Relaxed structures from a DFT study of these cases:
- a 2-atom Ag cluster on bare β-Si3N4(0001)
- a single Ag adatom on bare β-Si3N4(0001)
- a 3-atom Ag cluster on bare β-Si3N4(0001)
- a 4-atom Ag cluster on bare β-Si3N4(0001)
- a 5-atom Ag cluster on bare β-Si3N4(0001)
- a 6-atom Ag cluster on bare β-Si3N4(0001)

They can include metastable forms and reference structures, such as a clean host or a free molecule. Learned potentials proposed many of the starting structures, and made any amorphous part.

A slab (AgH18N60Si45, net moment 1 μB), relaxed in r2SCAN+rVV10 with the first 60 atoms held:
124
Lattice="13.1581 0 0 -6.5791 11.3953 0 0 0 25.8" pbc="T T F"
H 10.907 0.976 2
H 6.859 1.36 2
H 1.971 1.461 2
H 4.328 4.775 2
H 0.28 5.159 2
H 8.55 5.26 2
H -2.251 8.573 2
H 6.859 8.957 2
H 1.971 9.058 2
H 4.547 1.866 2.36
H -0.658 2.726 2.36
H 9.269 3.005 2.36
H -2.032 5.664 2.36
H 5.922 6.525 2.36
H 2.69 6.803 2.36
H 4.547 9.463 2.36
H -0.657 10.323 2.36
H -3.889 10.601 2.36
N 8.772 0 3.197
Si 10.487 0.212 3.197
Si 7.731 1.379 3.197
Si 1.52 2.207 3.197
N -0.204 2.392 3.197
N 4.609 2.426 3.197
N 8.752 2.779 3.197
N 2.193 3.798 3.197
Si 3.908 4.011 3.197
Si 1.152 5.177 3.197
Si 8.099 6.006 3.197
N -1.97 6.225 3.197
N 6.376 6.19 3.197
N 2.173 6.577 3.197
N -4.386 7.597 3.197
Si -2.672 7.809 3.197
Si 7.731 8.975 3.197
Si 1.52 9.804 3.197
N -0.204 9.989 3.197
N 4.609 10.023 3.197
N -4.406 10.375 3.197
N 4.386 0 4.649
N 10.985 1.02 4.649
N 1.97 1.372 4.649
N 6.782 1.406 4.649
Si 5.059 1.591 4.649
Si -1.152 2.42 4.649
Si 9.251 3.586 4.649
N -2.193 3.798 4.649
N 4.406 4.818 4.649
N 0.203 5.205 4.649
N 8.549 5.171 4.649
Si -1.52 5.39 4.649
Si 5.427 6.218 4.649
Si 2.672 7.384 4.649
N 4.386 7.597 4.649
N -2.173 8.617 4.649
N 1.97 8.969 4.649
N 6.782 9.003 4.649
Si 5.059 9.188 4.649
Si -1.152 10.017 4.649
Si -3.908 11.183 4.649
Si 10.505 0.179 6.071
Si 7.747 1.393 6.069
Si 1.494 2.208 6.073
N -0.231 2.356 6.114
N 4.657 2.415 6.117
N 8.749 2.798 6.1
N 2.193 3.8 6.12
Si 3.929 3.988 6.078
Si 1.171 5.207 6.071
Si 8.059 6.003 6.102
N -1.919 6.214 6.119
N 6.341 6.164 6.109
N 2.155 6.624 6.115
N -4.379 7.596 6.116
Si -2.659 7.781 6.074
Si 7.749 8.995 6.072
Si 1.487 9.799 6.075
N -0.235 9.956 6.118
N 4.652 10.012 6.113
N -4.415 10.416 6.112
N 2.194 11.389 6.123
N 10.91 1.021 7.549
N 2.021 1.442 7.549
N 4.322 4.835 7.544
N 8.568 5.211 7.542
N 6.813 8.925 7.534
N 2.02 9.035 7.548
N 6.83 1.349 7.556
Si 5.082 1.576 7.641
Si -1.165 2.394 7.632
Si 9.242 3.624 7.577
N -2.188 3.79 7.59
N 0.24 5.135 7.553
Si -1.49 5.368 7.619
Si 2.681 7.41 7.636
N 4.387 7.594 7.584
N -2.224 8.591 7.561
Si 5.09 9.164 7.632
Si -1.173 9.995 7.644
Si -3.914 11.201 7.64
N -2.191 11.389 7.595
Si 5.434 6.212 7.651
Si 7.974 1.451 8.797
Si 1.341 2.365 8.795
Si 3.897 3.784 8.799
Si 1.398 5.267 8.79
Si -2.758 7.564 8.8
Si -5.2 9.034 8.78
Si 1.337 9.948 8.798
Si 3.885 11.351 8.791
N -0.244 2.399 9.044
N 4.651 2.394 9.045
N 8.826 2.801 9.026
Si 7.958 5.955 9.04
N 6.341 6.162 9.036
N 2.183 6.635 9.045
N -0.242 9.991 9.047
N 4.647 9.973 9.044
N -4.418 10.414 9.029
N -1.971 6.159 9.058
N 8.759 7.594 9.248
N 2.208 3.801 9.261
N 2.206 11.388 9.269
Ag 9.754 4.644 10.226

A slab (AgH18N60Si45, net moment 1 μB), relaxed in r2SCAN+rVV10 with the first 60 atoms held:
124
Lattice="13.1581 0 0 -6.5791 11.3953 0 0 0 25.8" pbc="T T F"
H 10.907 0.976 2
H 6.859 1.36 2
H 1.971 1.461 2
H 4.328 4.775 2
H 0.28 5.159 2
H 8.55 5.26 2
H -2.251 8.573 2
H 6.859 8.957 2
H 1.971 9.058 2
H 4.547 1.866 2.36
H -0.658 2.726 2.36
H 9.269 3.005 2.36
H -2.032 5.664 2.36
H 5.922 6.525 2.36
H 2.69 6.803 2.36
H 4.547 9.463 2.36
H -0.657 10.323 2.36
H -3.889 10.601 2.36
N 8.772 0 3.197
Si 10.487 0.212 3.197
Si 7.731 1.379 3.197
Si 1.52 2.207 3.197
N -0.204 2.392 3.197
N 4.609 2.426 3.197
N 8.752 2.779 3.197
N 2.193 3.798 3.197
Si 3.908 4.011 3.197
Si 1.152 5.177 3.197
Si 8.099 6.006 3.197
N -1.97 6.225 3.197
N 6.376 6.19 3.197
N 2.173 6.577 3.197
N -4.386 7.597 3.197
Si -2.672 7.809 3.197
Si 7.731 8.975 3.197
Si 1.52 9.804 3.197
N -0.204 9.989 3.197
N 4.609 10.023 3.197
N -4.406 10.375 3.197
N 4.386 0 4.649
N 10.985 1.02 4.649
N 1.97 1.372 4.649
N 6.782 1.406 4.649
Si 5.059 1.591 4.649
Si -1.152 2.42 4.649
Si 9.251 3.586 4.649
N -2.193 3.798 4.649
N 4.406 4.818 4.649
N 0.203 5.205 4.649
N 8.549 5.171 4.649
Si -1.52 5.39 4.649
Si 5.427 6.218 4.649
Si 2.672 7.384 4.649
N 4.386 7.597 4.649
N -2.173 8.617 4.649
N 1.97 8.969 4.649
N 6.782 9.003 4.649
Si 5.059 9.188 4.649
Si -1.152 10.017 4.649
Si -3.908 11.183 4.649
Si 10.5 0.184 6.071
Si 7.747 1.394 6.064
Si 1.498 2.217 6.072
N -0.233 2.348 6.113
N 4.651 2.421 6.11
N 8.735 2.819 6.116
N 2.188 3.806 6.106
Si 3.921 3.995 6.109
Si 1.169 5.207 6.076
Si 8.071 6.019 6.061
N -1.924 6.213 6.118
N 6.353 6.167 6.113
N 2.156 6.629 6.115
N -4.38 7.604 6.119
Si -2.648 7.782 6.075
Si 7.749 9.007 6.073
Si 1.489 9.8 6.073
N -0.233 9.953 6.114
N 4.665 10.019 6.119
N -4.423 10.423 6.118
N 2.195 11.39 6.109
N 10.865 1.046 7.547
N 6.811 1.298 7.522
N 2.042 1.456 7.544
N 0.238 5.126 7.55
N 8.631 5.252 7.525
N -2.246 8.631 7.549
N 2.033 9.045 7.549
N 4.385 0.008 7.596
Si 5.067 1.597 7.625
Si -1.162 2.393 7.638
Si 9.264 3.623 7.609
N -2.188 3.79 7.607
N 4.316 4.837 7.554
Si -1.486 5.375 7.641
Si 5.382 6.189 7.615
Si 2.671 7.404 7.644
N 4.394 7.603 7.609
N 6.824 8.914 7.557
Si 5.089 9.178 7.641
Si -1.171 10.017 7.637
Si -3.909 11.226 7.636
Si 7.914 1.44 8.795
Si 1.337 2.386 8.78
Si 1.396 5.246 8.798
Si 7.964 6.174 8.781
Si -2.69 7.583 8.8
Si -5.192 9.086 8.796
Si 1.337 9.952 8.795
Si 3.879 11.372 8.794
N -0.246 2.316 9.033
N 4.745 2.475 9.018
N 8.679 2.86 9.025
N 6.367 6.119 9.019
N -1.955 6.184 9.043
N 2.151 6.639 9.039
N -0.243 9.991 9.042
N 4.66 10.001 9.045
N -4.388 10.442 9.046
Si 3.989 3.969 9.077
N 8.776 0.009 9.265
N 2.182 3.792 9.252
N -4.374 7.618 9.265
Ag 6.618 3.781 9.513

A slab (AgH18N60Si45, net moment 1 μB), relaxed in PBEsol with the first 60 atoms held:
124
Lattice="13.1581 0 0 -6.5791 11.3953 0 0 0 25.8" pbc="T T F"
H 10.907 0.976 2
H 6.859 1.36 2
H 1.971 1.461 2
H 4.328 4.775 2
H 0.28 5.159 2
H 8.55 5.26 2
H -2.251 8.573 2
H 6.859 8.957 2
H 1.971 9.058 2
H 4.547 1.866 2.36
H -0.658 2.726 2.36
H 9.269 3.005 2.36
H -2.032 5.664 2.36
H 5.922 6.525 2.36
H 2.69 6.803 2.36
H 4.547 9.463 2.36
H -0.657 10.323 2.36
H -3.889 10.601 2.36
N 8.772 0 3.197
Si 10.487 0.212 3.197
Si 7.731 1.379 3.197
Si 1.52 2.207 3.197
N -0.204 2.392 3.197
N 4.609 2.426 3.197
N 8.752 2.779 3.197
N 2.193 3.798 3.197
Si 3.908 4.011 3.197
Si 1.152 5.177 3.197
Si 8.099 6.006 3.197
N -1.97 6.225 3.197
N 6.376 6.19 3.197
N 2.173 6.577 3.197
N -4.386 7.597 3.197
Si -2.672 7.809 3.197
Si 7.731 8.975 3.197
Si 1.52 9.804 3.197
N -0.204 9.989 3.197
N 4.609 10.023 3.197
N -4.406 10.375 3.197
N 4.386 0 4.649
N 10.985 1.02 4.649
N 1.97 1.372 4.649
N 6.782 1.406 4.649
Si 5.059 1.591 4.649
Si -1.152 2.42 4.649
Si 9.251 3.586 4.649
N -2.193 3.798 4.649
N 4.406 4.818 4.649
N 0.203 5.205 4.649
N 8.549 5.171 4.649
Si -1.52 5.39 4.649
Si 5.427 6.218 4.649
Si 2.672 7.384 4.649
N 4.386 7.597 4.649
N -2.173 8.617 4.649
N 1.97 8.969 4.649
N 6.782 9.003 4.649
Si 5.059 9.188 4.649
Si -1.152 10.017 4.649
Si -3.908 11.183 4.649
Si 10.501 0.19 6.08
Si 7.746 1.389 6.071
Si 1.502 2.214 6.08
N -0.232 2.345 6.119
N 4.649 2.423 6.114
N 8.735 2.817 6.121
N 2.185 3.806 6.117
Si 3.918 3.999 6.114
Si 1.164 5.206 6.084
Si 8.076 6.019 6.069
N -1.919 6.214 6.125
N 6.354 6.167 6.119
N 2.152 6.632 6.123
N -4.378 7.606 6.132
Si -2.646 7.786 6.085
Si 7.744 9.004 6.082
Si 1.491 9.797 6.082
N -0.234 9.948 6.122
N 4.668 10.023 6.125
N -4.426 10.424 6.124
N 2.197 11.387 6.123
N 6.803 1.282 7.525
N 8.646 5.253 7.528
N 4.385 0.007 7.609
N 10.857 1.063 7.557
N 2.06 1.456 7.553
Si 5.062 1.6 7.632
Si -1.151 2.399 7.65
Si 9.263 3.616 7.617
N -2.186 3.79 7.621
N 4.305 4.848 7.561
N 0.237 5.119 7.565
Si 5.388 6.192 7.621
N 4.395 7.605 7.62
N -2.25 8.638 7.561
N 6.815 8.902 7.566
N 2.042 9.045 7.561
Si -1.163 10.02 7.649
Si -3.91 11.214 7.646
Si -1.491 5.381 7.655
Si 2.671 7.397 7.657
Si 5.079 9.186 7.652
Si 7.889 1.45 8.817
Si 1.347 2.393 8.788
Si 1.41 5.239 8.808
Si 7.965 6.151 8.803
Si -2.701 7.58 8.813
Si -5.192 9.075 8.805
Si 1.34 9.964 8.806
Si 3.869 11.38 8.804
N 4.776 2.481 9.043
N 8.654 2.884 9.05
N 6.355 6.091 9.045
N -0.241 2.319 9.058
Si 4.014 3.984 9.094
N -1.961 6.178 9.072
N 2.161 6.64 9.07
N -0.246 9.998 9.071
N 4.652 10.002 9.069
N -4.383 10.435 9.071
N 8.77 0.025 9.299
N 2.204 3.79 9.29
N -4.384 7.606 9.3
Ag 6.624 3.787 9.49

A slab (AgH18N60Si45, net moment 1 μB), relaxed in rev-vdW-DF2 with the first 60 atoms held:
124
Lattice="13.1581 0 0 -6.5791 11.3953 0 0 0 25.8" pbc="T T F"
H 10.907 0.976 2
H 6.859 1.36 2
H 1.971 1.461 2
H 4.328 4.775 2
H 0.28 5.159 2
H 8.55 5.26 2
H -2.251 8.573 2
H 6.859 8.957 2
H 1.971 9.058 2
H 4.547 1.866 2.36
H -0.658 2.726 2.36
H 9.269 3.005 2.36
H -2.032 5.664 2.36
H 5.922 6.525 2.36
H 2.69 6.803 2.36
H 4.547 9.463 2.36
H -0.657 10.323 2.36
H -3.889 10.601 2.36
N 8.772 0 3.197
Si 10.487 0.212 3.197
Si 7.731 1.379 3.197
Si 1.52 2.207 3.197
N -0.204 2.392 3.197
N 4.609 2.426 3.197
N 8.752 2.779 3.197
N 2.193 3.798 3.197
Si 3.908 4.011 3.197
Si 1.152 5.177 3.197
Si 8.099 6.006 3.197
N -1.97 6.225 3.197
N 6.376 6.19 3.197
N 2.173 6.577 3.197
N -4.386 7.597 3.197
Si -2.672 7.809 3.197
Si 7.731 8.975 3.197
Si 1.52 9.804 3.197
N -0.204 9.989 3.197
N 4.609 10.023 3.197
N -4.406 10.375 3.197
N 4.386 0 4.649
N 10.985 1.02 4.649
N 1.97 1.372 4.649
N 6.782 1.406 4.649
Si 5.059 1.591 4.649
Si -1.152 2.42 4.649
Si 9.251 3.586 4.649
N -2.193 3.798 4.649
N 4.406 4.818 4.649
N 0.203 5.205 4.649
N 8.549 5.171 4.649
Si -1.52 5.39 4.649
Si 5.427 6.218 4.649
Si 2.672 7.384 4.649
N 4.386 7.597 4.649
N -2.173 8.617 4.649
N 1.97 8.969 4.649
N 6.782 9.003 4.649
Si 5.059 9.188 4.649
Si -1.152 10.017 4.649
Si -3.908 11.183 4.649
Si 10.501 0.188 6.085
Si 7.743 1.392 6.079
Si 1.5 2.214 6.087
N -0.235 2.344 6.126
N 4.652 2.421 6.122
N 8.733 2.82 6.127
N 2.189 3.806 6.121
Si 3.924 4 6.123
Si 1.165 5.206 6.09
Si 8.075 6.016 6.076
N -1.921 6.213 6.13
N 6.353 6.165 6.124
N 2.154 6.631 6.128
N -4.379 7.605 6.133
Si -2.646 7.786 6.09
Si 7.745 9.006 6.088
Si 1.491 9.796 6.088
N -0.234 9.951 6.126
N 4.668 10.019 6.131
N -4.425 10.426 6.13
N 2.195 11.389 6.123
N 6.808 1.292 7.544
N 8.636 5.253 7.546
N 4.385 0.007 7.612
N 10.858 1.051 7.569
N 2.05 1.459 7.567
Si 5.064 1.6 7.645
Si 9.26 3.618 7.628
N -2.188 3.789 7.625
N 4.315 4.836 7.581
N 0.237 5.125 7.573
Si 5.389 6.188 7.633
N 4.394 7.602 7.625
N -2.246 8.631 7.572
N 6.823 8.911 7.579
N 2.035 9.043 7.571
Si -1.158 2.392 7.658
Si -1.489 5.379 7.662
Si 2.669 7.398 7.666
Si 5.086 9.182 7.661
Si -1.165 10.016 7.657
Si -3.912 11.221 7.656
Si 7.893 1.443 8.844
Si 1.341 2.377 8.823
Si 1.387 5.244 8.842
Si 7.97 6.156 8.83
Si -2.683 7.593 8.847
Si -5.204 9.088 8.842
Si 1.343 9.94 8.841
Si 3.887 11.382 8.84
N -0.254 2.314 9.075
N 4.748 2.466 9.062
N 8.678 2.867 9.066
Si 4.003 3.977 9.123
N 6.358 6.122 9.06
N -1.961 6.174 9.085
N 2.162 6.639 9.083
N -0.248 9.998 9.084
N 4.657 9.992 9.086
N -4.381 10.445 9.088
N 8.775 0.012 9.309
N 2.189 3.79 9.307
N -4.376 7.616 9.312
Ag 6.62 3.782 9.581

A slab (Ag2H18N60Si45), relaxed in r2SCAN+rVV10 with the first 60 atoms held:
125
Lattice="13.1581 0 0 -6.5791 11.3953 0 0 0 25.8" pbc="T T F"
H 10.907 0.976 2
H 6.859 1.36 2
H 1.971 1.461 2
H 4.328 4.775 2
H 0.28 5.159 2
H 8.55 5.26 2
H -2.251 8.573 2
H 6.859 8.957 2
H 1.971 9.058 2
H 4.547 1.866 2.36
H -0.658 2.726 2.36
H 9.269 3.005 2.36
H -2.032 5.664 2.36
H 5.922 6.525 2.36
H 2.69 6.803 2.36
H 4.547 9.463 2.36
H -0.657 10.323 2.36
H -3.889 10.601 2.36
N 8.772 0 3.197
Si 10.487 0.212 3.197
Si 7.731 1.379 3.197
Si 1.52 2.207 3.197
N -0.204 2.392 3.197
N 4.609 2.426 3.197
N 8.752 2.779 3.197
N 2.193 3.798 3.197
Si 3.908 4.011 3.197
Si 1.152 5.177 3.197
Si 8.099 6.006 3.197
N -1.97 6.225 3.197
N 6.376 6.19 3.197
N 2.173 6.577 3.197
N -4.386 7.597 3.197
Si -2.672 7.809 3.197
Si 7.731 8.975 3.197
Si 1.52 9.804 3.197
N -0.204 9.989 3.197
N 4.609 10.023 3.197
N -4.406 10.375 3.197
N 4.386 0 4.649
N 10.985 1.02 4.649
N 1.97 1.372 4.649
N 6.782 1.406 4.649
Si 5.059 1.591 4.649
Si -1.152 2.42 4.649
Si 9.251 3.586 4.649
N -2.193 3.798 4.649
N 4.406 4.818 4.649
N 0.203 5.205 4.649
N 8.549 5.171 4.649
Si -1.52 5.39 4.649
Si 5.427 6.218 4.649
Si 2.672 7.384 4.649
N 4.386 7.597 4.649
N -2.173 8.617 4.649
N 1.97 8.969 4.649
N 6.782 9.003 4.649
Si 5.059 9.188 4.649
Si -1.152 10.017 4.649
Si -3.908 11.183 4.649
Si 10.491 0.183 6.069
Si 7.738 1.388 6.105
Si 1.489 2.21 6.071
N -0.232 2.355 6.116
N 4.64 2.416 6.115
N 8.745 2.796 6.093
N 2.183 3.803 6.12
Si 3.914 3.985 6.065
Si 1.167 5.215 6.073
Si 8.07 6.005 6.094
N -1.922 6.217 6.117
N 6.345 6.161 6.113
N 2.16 6.625 6.119
N -4.379 7.598 6.109
Si -2.659 7.784 6.072
Si 7.748 8.993 6.07
Si 1.487 9.798 6.077
N -0.238 9.951 6.118
N 4.655 10.015 6.111
N -4.425 10.421 6.116
N 2.189 11.383 6.114
N 10.89 1.032 7.54
N 4.296 4.849 7.524
N 8.596 5.22 7.527
N 6.813 8.897 7.537
N 6.823 1.355 7.568
N 2.025 1.454 7.554
Si 5.103 1.562 7.614
Si -1.18 2.387 7.628
Si 9.242 3.599 7.565
N 10.968 3.79 7.586
N 0.229 5.149 7.553
Si -1.505 5.367 7.617
Si 5.419 6.209 7.628
Si 2.68 7.419 7.642
N 4.397 7.599 7.61
N -2.236 8.598 7.559
N 2.019 9.034 7.552
Si 5.089 9.184 7.636
Si -1.167 9.996 7.648
Si -3.917 11.209 7.639
N -2.199 11.39 7.603
Si 1.314 2.359 8.794
Si 3.844 3.818 8.786
Si 1.373 5.275 8.796
Si -2.755 7.571 8.797
Si -5.202 9.055 8.774
Si 1.343 9.977 8.799
Si 3.843 11.358 8.775
N -0.266 2.395 9.047
N 4.649 2.431 9.021
N 8.76 2.824 9.002
N 6.353 6.032 9.028
Si 8.014 5.965 9.021
N 2.202 6.617 9.049
N -0.241 9.956 9.044
N 4.678 10.014 9.032
N -4.429 10.435 9.035
Si 7.747 1.477 9.078
N -1.993 6.155 9.06
N 8.75 7.607 9.24
N 2.177 3.8 9.266
N 2.202 11.391 9.263
Ag 6.485 3.789 9.594
Ag 9.707 4.575 10.223

A slab (Ag2H18N60Si45), relaxed in r2SCAN+rVV10 with the first 60 atoms held:
125
Lattice="13.1581 0 0 -6.5791 11.3953 0 0 0 25.8" pbc="T T F"
H 10.907 0.976 2
H 6.859 1.36 2
H 1.971 1.461 2
H 4.328 4.775 2
H 0.28 5.159 2
H 8.55 5.26 2
H -2.251 8.573 2
H 6.859 8.957 2
H 1.971 9.058 2
H 4.547 1.866 2.36
H -0.658 2.726 2.36
H 9.269 3.005 2.36
H -2.032 5.664 2.36
H 5.922 6.525 2.36
H 2.69 6.803 2.36
H 4.547 9.463 2.36
H -0.657 10.323 2.36
H -3.889 10.601 2.36
N 8.772 0 3.197
Si 10.487 0.212 3.197
Si 7.731 1.379 3.197
Si 1.52 2.207 3.197
N -0.204 2.392 3.197
N 4.609 2.426 3.197
N 8.752 2.779 3.197
N 2.193 3.798 3.197
Si 3.908 4.011 3.197
Si 1.152 5.177 3.197
Si 8.099 6.006 3.197
N -1.97 6.225 3.197
N 6.376 6.19 3.197
N 2.173 6.577 3.197
N -4.386 7.597 3.197
Si -2.672 7.809 3.197
Si 7.731 8.975 3.197
Si 1.52 9.804 3.197
N -0.204 9.989 3.197
N 4.609 10.023 3.197
N -4.406 10.375 3.197
N 4.386 0 4.649
N 10.985 1.02 4.649
N 1.97 1.372 4.649
N 6.782 1.406 4.649
Si 5.059 1.591 4.649
Si -1.152 2.42 4.649
Si 9.251 3.586 4.649
N -2.193 3.798 4.649
N 4.406 4.818 4.649
N 0.203 5.205 4.649
N 8.549 5.171 4.649
Si -1.52 5.39 4.649
Si 5.427 6.218 4.649
Si 2.672 7.384 4.649
N 4.386 7.597 4.649
N -2.173 8.617 4.649
N 1.97 8.969 4.649
N 6.782 9.003 4.649
Si 5.059 9.188 4.649
Si -1.152 10.017 4.649
Si -3.908 11.183 4.649
Si 10.498 0.185 6.07
Si 7.745 1.395 6.066
Si 1.501 2.22 6.071
N -0.233 2.353 6.113
N 4.65 2.419 6.107
N 8.736 2.82 6.118
N 2.194 3.81 6.11
Si 3.931 3.997 6.122
Si 1.171 5.205 6.075
Si 8.07 6.018 6.061
N -1.926 6.211 6.118
N 6.353 6.17 6.108
N 2.157 6.629 6.117
N -4.381 7.604 6.123
Si -2.648 7.782 6.075
Si 7.748 9.009 6.073
Si 1.489 9.801 6.072
N -0.231 9.953 6.112
N 4.663 10.02 6.118
N -4.42 10.421 6.115
N 2.194 11.39 6.109
N 10.863 1.046 7.546
N 6.808 1.299 7.521
N 2.038 1.451 7.537
N 8.621 5.249 7.528
N -2.239 8.629 7.544
N 4.385 0.002 7.584
Si 5.058 1.594 7.624
Si -1.163 2.393 7.638
Si 9.261 3.623 7.613
N -2.19 3.791 7.611
N 4.343 4.823 7.579
N 0.241 5.133 7.55
Si -1.484 5.375 7.641
Si 5.386 6.195 7.605
Si 2.67 7.406 7.643
N 4.391 7.606 7.605
N 6.825 8.935 7.556
N 2.028 9.044 7.55
Si 5.089 9.182 7.64
Si -1.171 10.018 7.631
Si -3.908 11.227 7.632
Si 7.897 1.447 8.803
Si 1.335 2.379 8.775
Si 1.403 5.236 8.795
Si 7.982 6.201 8.771
Si -2.671 7.591 8.805
Si -5.184 9.093 8.792
Si 1.331 9.958 8.792
Si 3.87 11.374 8.793
N -0.248 2.308 9.033
N 4.735 2.451 9.018
N 8.677 2.862 9.033
N -1.95 6.185 9.045
N 6.387 6.228 9.002
N 2.161 6.633 9.045
N -0.249 9.989 9.043
N 4.646 9.999 9.047
N -4.383 10.45 9.048
Si 4.002 3.951 9.126
N 2.179 3.781 9.239
N 8.768 0.015 9.265
N -4.351 7.634 9.272
Ag 6.638 3.707 9.658
Ag 4.663 5.492 10.816

A slab (Ag2H18N60Si45), relaxed in r2SCAN+rVV10 with the first 60 atoms held:
125
Lattice="13.1581 0 0 -6.5791 11.3953 0 0 0 25.8" pbc="T T F"
H 10.907 0.976 2
H 6.859 1.36 2
H 1.971 1.461 2
H 4.328 4.775 2
H 0.28 5.159 2
H 8.55 5.26 2
H -2.251 8.573 2
H 6.859 8.957 2
H 1.971 9.058 2
H 4.547 1.866 2.36
H -0.658 2.726 2.36
H 9.269 3.005 2.36
H -2.032 5.664 2.36
H 5.922 6.525 2.36
H 2.69 6.803 2.36
H 4.547 9.463 2.36
H -0.657 10.323 2.36
H -3.889 10.601 2.36
N 8.772 0 3.197
Si 10.487 0.212 3.197
Si 7.731 1.379 3.197
Si 1.52 2.207 3.197
N -0.204 2.392 3.197
N 4.609 2.426 3.197
N 8.752 2.779 3.197
N 2.193 3.798 3.197
Si 3.908 4.011 3.197
Si 1.152 5.177 3.197
Si 8.099 6.006 3.197
N -1.97 6.225 3.197
N 6.376 6.19 3.197
N 2.173 6.577 3.197
N -4.386 7.597 3.197
Si -2.672 7.809 3.197
Si 7.731 8.975 3.197
Si 1.52 9.804 3.197
N -0.204 9.989 3.197
N 4.609 10.023 3.197
N -4.406 10.375 3.197
N 4.386 0 4.649
N 10.985 1.02 4.649
N 1.97 1.372 4.649
N 6.782 1.406 4.649
Si 5.059 1.591 4.649
Si -1.152 2.42 4.649
Si 9.251 3.586 4.649
N -2.193 3.798 4.649
N 4.406 4.818 4.649
N 0.203 5.205 4.649
N 8.549 5.171 4.649
Si -1.52 5.39 4.649
Si 5.427 6.218 4.649
Si 2.672 7.384 4.649
N 4.386 7.597 4.649
N -2.173 8.617 4.649
N 1.97 8.969 4.649
N 6.782 9.003 4.649
Si 5.059 9.188 4.649
Si -1.152 10.017 4.649
Si -3.908 11.183 4.649
N 8.775 0.014 6.114
Si 10.512 0.199 6.123
Si 7.749 1.408 6.075
Si 1.489 2.217 6.062
N -0.226 2.372 6.108
N 4.651 2.411 6.118
N 8.738 2.829 6.117
N 2.195 3.803 6.126
Si 3.929 3.981 6.074
Si 1.168 5.212 6.073
Si 8.069 6.005 6.071
N -1.918 6.222 6.116
N 6.349 6.153 6.11
N 2.158 6.622 6.114
N -4.384 7.593 6.108
Si -2.66 7.783 6.07
Si 7.747 8.993 6.067
Si 1.5 9.819 6.07
N -0.232 9.953 6.113
N 4.643 10.014 6.107
N -4.424 10.42 6.122
N 2.028 1.45 7.537
N 4.34 4.828 7.54
N 8.603 5.245 7.549
N -2.293 8.643 7.546
N 6.802 8.897 7.512
N 2.042 9.052 7.536
N 10.942 1.014 7.584
N 6.819 1.336 7.551
Si 5.093 1.575 7.642
Si -1.187 2.404 7.607
Si 9.25 3.611 7.64
N -2.189 3.809 7.598
N 0.247 5.149 7.554
Si -1.492 5.387 7.639
Si 5.409 6.212 7.626
Si 2.669 7.429 7.63
N 4.382 7.587 7.573
Si 5.056 9.17 7.607
Si -1.166 9.992 7.638
Si -3.906 11.219 7.626
N -2.195 11.39 7.612
Si 7.982 1.442 8.794
Si 1.397 2.434 8.754
Si 3.914 3.796 8.804
Si 1.396 5.305 8.791
Si 7.907 6.158 8.792
Si -2.721 7.576 8.789
Si 7.864 9.043 8.831
Si 1.34 9.978 8.774
N 4.631 2.388 9.046
N -0.188 2.486 9.002
N 8.752 2.831 9.042
N -1.94 6.203 9.043
N 6.326 6.182 9.041
N -0.243 9.918 9.03
N 4.676 10.008 9.013
N -4.466 10.447 9.046
Si 10.576 0.152 9.123
N 2.193 6.662 9.051
N 2.184 11.383 9.244
N 2.236 3.85 9.27
N 8.76 7.606 9.263
Ag 6.541 10.879 9.84
Ag 11.476 1.659 10.729
